Relaxed structures from a DFT study of a free-standing (111) film of 5 cation layers cut from polar orthorhombic (Pca21) Hf0.5Zr0.5O2; polar axis c, Hf and Zr in alternate planes, 1×2 cell, with 1 × (OH⁻ added on the positive face and H⁺ added on the negative face) per 91 Å² cell

They can include metastable forms, forms that only their symmetry keeps from distorting, and reference structures, such as a clean host or a free molecule. Many lattices were held, and may come from another functional. Learned potentials proposed many of the starting structures, and made any amorphous part.

A film (2 H, 20 Hf, 81 O and 20 Zr atoms), relaxed in r2SCAN+rVV10:
123
Lattice="7.1419 0 0 7.0829 12.7104 0 0 0 30" pbc="T T F"
H 5.748 5.305 7.009
O 5.734 4.573 7.634
O 1.047 0.047 8.115
O 4.35 6.702 8.098
O 8.714 5.761 8.156
O 12.239 12.095 8.225
O 3.649 2.483 8.327
O 7.178 8.971 8.342
Zr 3.626 4.924 8.803
O 10.41 9.054 8.814
O 6.93 2.509 8.936
Zr 7.051 11.281 8.949
Hf 5.202 1.345 9.125
Zr 1.845 1.668 9.073
Hf 8.796 7.669 9.077
Zr 5.386 8.084 9.069
Hf 7.196 4.63 9.167
Hf 10.807 11 9.377
O 6.925 6.668 9.692
O 3.396 0.303 9.817
O 9.082 3.749 9.802
O 12.583 10.094 9.934
O 8.736 10.896 10.002
O 5.092 4.629 10.105
O 6.465 0.062 10.308
O 9.987 6.46 10.278
O 4.703 2.071 11
O 8.239 8.412 10.962
O 1.592 1.473 11.105
O 5.137 7.807 11.097
O 7.253 4.623 11.341
O 10.804 10.977 11.446
Zr 7.051 6.817 11.863
Zr 3.499 0.505 11.959
Hf 8.83 3.4 12.034
Zr 5.373 3.731 11.997
Zr 8.896 10.058 11.995
Hf 12.395 9.709 12.117
Hf 7.193 0.278 12.206
O 3.358 4.52 12.193
Hf 10.727 6.608 12.172
O 6.92 10.866 12.156
O 6.98 2.319 12.685
O 10.52 8.66 12.696
O 5.47 5.798 12.817
O 8.988 12.149 12.815
O 5.213 0.189 12.941
O 8.736 6.538 12.909
O 2.898 2.082 13.199
O 6.489 8.409 13.182
O 8.209 4.098 13.942
O 11.794 10.433 13.981
O 5.162 3.479 14.074
O 8.711 9.84 14.078
O 7.263 0.286 14.395
O 10.796 6.635 14.377
Zr 7.054 2.503 14.853
Zr 8.931 5.73 14.938
Zr 10.592 8.841 14.866
O 3.393 0.17 15.05
Hf 5.248 5.391 15.021
Hf 8.793 11.74 15.038
Zr 12.486 12.091 14.976
Hf 3.609 2.284 15.134
O 6.93 6.526 15.08
Hf 7.156 8.636 15.133
O 3.377 4.318 15.632
O 6.929 10.677 15.657
O 5.451 1.461 15.767
O 8.99 7.808 15.751
O 5.177 8.524 15.844
O 1.624 2.18 15.861
O 6.474 4.092 16.159
O 10.031 10.455 16.163
O 4.652 6.065 16.917
O 8.21 12.422 16.935
O 8.74 5.497 17.026
O 12.285 11.867 17.055
O 3.661 2.304 17.328
O 7.225 8.674 17.327
Zr 3.46 4.505 17.776
Zr 7.006 10.852 17.816
Zr 1.804 1.373 17.899
Zr 5.366 7.725 17.88
Hf 5.243 1.08 18.03
O 6.949 2.189 18.015
Hf 8.788 7.412 18.017
O 10.487 8.532 17.975
Hf 7.168 4.344 18.084
Hf 10.714 10.656 18.1
O 6.931 6.351 18.583
O 10.474 12.683 18.608
O 8.999 3.473 18.707
O 12.544 9.815 18.711
O 5.183 4.149 18.806
O 8.738 10.511 18.836
O 10.043 6.073 19.114
O 13.613 12.483 19.117
O 4.631 1.751 19.904
O 5.079 7.511 19.905
O 8.234 8.106 19.881
O 1.612 1.197 19.973
O 7.236 4.359 20.279
O 10.779 10.711 20.326
Zr 3.484 0.116 20.834
Hf 8.729 3.033 20.815
Zr 5.355 3.506 20.785
Zr 8.867 9.842 20.828
Zr 7.011 6.601 20.933
Hf 5.177 9.279 20.881
O 6.847 10.542 20.945
O 3.313 4.102 21.023
Hf 10.579 6.348 21.034
Hf 14.128 12.705 21.039
O 6.896 2.159 21.539
O 5.279 5.501 21.596
O 10.452 8.477 21.558
O 8.836 11.865 21.611
O 8.751 6.115 21.785
O 12.273 12.551 21.797
O 6.399 8.151 22.008
O 2.723 1.727 22.153
H 3.128 1.962 22.991

A film (2 H, 20 Hf, 81 O and 20 Zr atoms), relaxed in r2SCAN+rVV10:
123
Lattice="7.1419 0 0 7.0829 12.7104 0 0 0 30.4" pbc="T T F"
H 5.918 4.372 6.992
O 6.623 4.673 7.561
O 8.138 12.618 8.476
O 3.565 2.19 8.637
O 12.218 12.009 8.646
O 8.83 5.934 8.69
O 4.455 6.504 8.688
O 7.125 8.99 8.739
O 10.421 8.996 9.188
O 6.89 2.397 9.253
Zr 7.014 11.215 9.343
Zr 1.791 1.551 9.408
Hf 7.163 4.604 9.414
Hf 5.158 1.292 9.505
Hf 8.693 7.802 9.515
Zr 5.357 8.017 9.498
Zr 3.37 5.116 9.711
Hf 10.796 10.946 9.806
O 8.978 3.684 10.116
O 6.91 6.655 10.127
O 3.366 0.216 10.273
O 5.233 4.421 10.265
O 12.561 10.05 10.396
O 8.72 10.798 10.406
O 6.479 0.006 10.703
O 9.906 6.688 10.841
O 4.694 2.029 11.393
O 8.098 8.457 11.438
O 1.577 1.461 11.494
O 5.11 7.77 11.552
O 7.257 4.632 11.777
O 10.779 10.944 11.889
O 3.368 4.553 12.188
Zr 5.407 3.719 12.307
Zr 7.04 6.791 12.281
Zr 3.48 0.492 12.362
Hf 8.807 3.368 12.392
Zr 8.868 10.069 12.432
Hf 12.386 9.695 12.548
Hf 7.165 0.269 12.589
O 6.894 10.866 12.62
Hf 10.733 6.664 12.707
O 6.968 2.321 13.064
O 5.432 5.756 13.227
O 10.493 8.673 13.158
O 8.959 12.156 13.225
O 5.198 0.19 13.352
O 8.727 6.525 13.363
O 2.905 2.129 13.575
O 6.432 8.378 13.64
O 8.267 4.072 14.33
O 5.135 3.479 14.432
O 11.769 10.438 14.42
O 8.683 9.845 14.517
O 7.245 0.299 14.804
O 10.78 6.612 14.828
Zr 7.042 2.496 15.234
Zr 10.568 8.869 15.33
O 3.369 0.178 15.442
Hf 5.238 5.359 15.437
Zr 8.888 5.715 15.374
Zr 12.469 12.099 15.381
Hf 3.59 2.287 15.526
O 6.907 6.513 15.504
Hf 8.762 11.752 15.451
Hf 7.132 8.637 15.557
O 3.372 4.308 16.057
O 6.904 10.682 16.078
O 5.433 1.476 16.17
O 8.965 7.803 16.176
O 1.603 2.174 16.261
O 5.156 8.525 16.282
O 6.487 4.08 16.549
O 10.004 10.472 16.593
O 4.655 6.046 17.341
O 8.186 12.427 17.35
O 8.724 5.493 17.456
O 12.261 11.876 17.468
O 3.638 2.3 17.738
O 7.204 8.673 17.754
Zr 3.446 4.499 18.199
Zr 6.984 10.856 18.232
Zr 1.784 1.375 18.31
Zr 5.347 7.718 18.302
Hf 5.221 1.085 18.441
O 6.929 2.191 18.432
Hf 8.769 7.413 18.44
O 10.468 8.533 18.382
Hf 7.15 4.339 18.502
Hf 10.697 10.663 18.527
O 6.915 6.348 19.008
O 10.454 12.686 19.028
O 8.98 3.473 19.126
O 12.523 9.818 19.132
O 5.17 4.139 19.221
O 8.718 10.513 19.255
O 10.034 6.076 19.532
O 13.591 12.485 19.533
O 4.613 1.752 20.321
O 5.061 7.515 20.326
O 8.219 8.106 20.303
O 1.591 1.199 20.389
O 7.217 4.356 20.696
O 10.759 10.713 20.745
Hf 8.711 3.033 21.234
Zr 5.338 3.502 21.204
Zr 8.846 9.846 21.247
Zr 3.464 0.119 21.251
Hf 12.3 9.281 21.303
O 3.296 4.101 21.439
Zr 6.993 6.602 21.353
O 6.828 10.544 21.364
Hf 10.562 6.35 21.453
Hf 14.107 12.708 21.454
O 6.878 2.159 21.961
O 5.262 5.501 22.01
O 10.434 8.48 21.979
O 8.815 11.869 22.026
O 8.733 6.112 22.203
O 12.253 12.552 22.213
O 6.382 8.152 22.428
O 2.705 1.727 22.573
H 3.113 1.964 23.408

A film (2 H, 20 Hf, 81 O and 20 Zr atoms), relaxed in r2SCAN+rVV10:
123
Lattice="7.1419 0 0 7.0829 12.7104 0 0 0 29.7" pbc="T T F"
H 5.742 5.287 7.004
O 5.719 4.569 7.645
O 1.035 0.043 8.12
O 4.331 6.7 8.113
O 8.702 5.755 8.164
O 12.228 12.09 8.229
O 3.637 2.479 8.332
O 7.169 8.968 8.348
Zr 3.614 4.921 8.812
O 10.398 9.052 8.822
O 6.92 2.505 8.941
Zr 7.041 11.276 8.954
Hf 5.192 1.34 9.129
Zr 1.833 1.665 9.077
Hf 8.786 7.664 9.086
Zr 5.377 8.08 9.077
Hf 7.186 4.627 9.175
Hf 10.796 10.996 9.381
O 6.914 6.664 9.699
O 3.385 0.299 9.819
O 9.071 3.745 9.81
O 12.573 10.089 9.94
O 8.724 10.894 10.008
O 5.082 4.626 10.113
O 6.452 0.057 10.313
O 9.97 6.455 10.291
O 4.693 2.068 11.002
O 8.225 8.409 10.969
O 1.579 1.468 11.109
O 5.124 7.803 11.103
O 7.241 4.619 11.348
O 10.793 10.972 11.45
Zr 7.04 6.811 11.872
Zr 3.487 0.5 11.959
Hf 8.819 3.396 12.04
Zr 5.36 3.729 12.002
Zr 8.886 10.052 12
Hf 12.382 9.703 12.123
Hf 7.184 0.273 12.21
O 3.347 4.515 12.2
Hf 10.714 6.605 12.185
O 6.908 10.861 12.166
O 6.967 2.316 12.692
O 10.509 8.654 12.703
O 5.458 5.795 12.825
O 8.979 12.143 12.818
O 5.2 0.182 12.942
O 8.722 6.535 12.921
O 2.895 2.079 13.197
O 6.474 8.403 13.189
O 8.2 4.094 13.948
O 11.771 10.428 13.985
O 5.153 3.48 14.083
O 8.702 9.831 14.083
O 7.253 0.281 14.395
O 10.783 6.631 14.389
Zr 7.038 2.505 14.859
Zr 10.577 8.837 14.878
Hf 5.237 5.387 15.039
Zr 8.921 5.721 14.955
Hf 8.781 11.731 15.039
Zr 12.474 12.082 14.969
O 3.378 0.167 15.059
Hf 3.609 2.288 15.128
O 6.918 6.521 15.09
Hf 7.143 8.625 15.137
O 3.366 4.315 15.645
O 6.911 10.665 15.646
O 5.439 1.447 15.755
O 1.624 2.174 15.84
O 8.978 7.801 15.766
O 5.162 8.517 15.854
O 6.466 4.09 16.172
O 10.006 10.452 16.182
O 4.64 6.06 16.934
O 8.168 12.415 16.928
O 8.723 5.485 17.04
O 12.27 11.844 17.049
O 3.666 2.313 17.321
O 7.208 8.672 17.333
Zr 1.797 1.381 17.84
Zr 3.446 4.497 17.802
Zr 6.992 10.834 17.801
Zr 5.348 7.718 17.895
Hf 5.24 1.064 18.005
O 6.94 2.17 17.974
Hf 8.773 7.409 18.026
O 10.469 8.543 17.992
Hf 7.16 4.326 18.121
Hf 10.704 10.665 18.123
O 3.358 0 18.572
O 6.925 6.343 18.607
O 8.99 3.441 18.718
O 12.534 9.804 18.724
O 5.178 4.138 18.825
O 8.724 10.534 18.861
O 10.025 6.09 19.106
O 13.554 12.438 19.121
O 1.522 1.138 19.906
O 4.701 1.712 19.892
O 5.055 7.494 19.915
O 8.207 8.129 19.885
O 7.216 4.316 20.319
O 10.796 10.764 20.358
Zr 3.367 0.244 20.803
Zr 5.333 3.501 20.814
Zr 8.868 9.842 20.835
Hf 8.767 2.956 20.869
O 3.305 4.153 20.926
Zr 6.998 6.59 20.948
Hf 12.3 9.275 20.883
Hf 10.571 6.327 21.029
O 6.802 10.575 20.994
Hf 14.184 12.705 20.99
O 10.428 8.506 21.547
O 6.904 2.086 21.586
O 5.272 5.492 21.625
O 8.812 11.884 21.606
O 8.746 6.139 21.792
O 2.859 1.758 21.969
O 6.381 8.149 22.008
O 12.285 12.594 22.003
H 5.162 0.556 22.696
